Relaxed crystal structures

PbCuSeF (P4/nmm), relaxed in r2SCAN:
{"group": "P4/nmm", "origin": 2, "cell": {"a": 4.03, "c": 9.073}, "sites": [["Pb", "2c", 0.25, 0.25, 0.3316], ["Cu", "2a", 0.75, 0.25, 0], ["Se", "2c", 0.25, 0.25, 0.8341], ["F", "2b", 0.75, 0.25, 0.5]]}

LaCdAsO (P4/nmm), relaxed in r2SCAN:
{"group": "P4/nmm", "origin": 2, "cell": {"a": 4.229, "c": 9.304}, "sites": [["La", "2c", 0.25, 0.25, 0.3757], ["Cd", "2a", 0.75, 0.25, 0], ["As", "2c", 0.25, 0.25, 0.8095], ["O", "2b", 0.75, 0.25, 0.5]]}

SrCdSbF (P4/nmm), relaxed in r2SCAN:
{"group": "P4/nmm", "origin": 2, "cell": {"a": 4.47, "c": 9.505}, "sites": [["Sr", "2c", 0.25, 0.25, 0.372], ["Cd", "2a", 0.75, 0.25, 0], ["Sb", "2c", 0.25, 0.25, 0.8023], ["F", "2b", 0.75, 0.25, 0.5]]}

LaCdSbO (P4/nmm), relaxed in r2SCAN:
{"group": "P4/nmm", "origin": 2, "cell": {"a": 4.348, "c": 9.796}, "sites": [["La", "2c", 0.25, 0.25, 0.3878], ["Cd", "2a", 0.75, 0.25, 0], ["Sb", "2c", 0.25, 0.25, 0.8031], ["O", "2b", 0.75, 0.25, 0.5]]}

BaZnPH (P4/nmm), relaxed in r2SCAN:
{"group": "P4/nmm", "origin": 2, "cell": {"a": 4.133, "c": 9.461}, "sites": [["Ba", "2c", 0.25, 0.25, 0.3294], ["Zn", "2a", 0.75, 0.25, 0], ["P", "2c", 0.25, 0.25, 0.8523], ["H", "2b", 0.75, 0.25, 0.5]]}

SrCdSbH (P4/nmm), relaxed in r2SCAN:
{"group": "P4/nmm", "origin": 2, "cell": {"a": 4.513, "c": 9.165}, "sites": [["Sr", "2c", 0.25, 0.25, 0.3716], ["Cd", "2a", 0.75, 0.25, 0], ["Sb", "2c", 0.25, 0.25, 0.7957], ["H", "2b", 0.75, 0.25, 0.5]]}
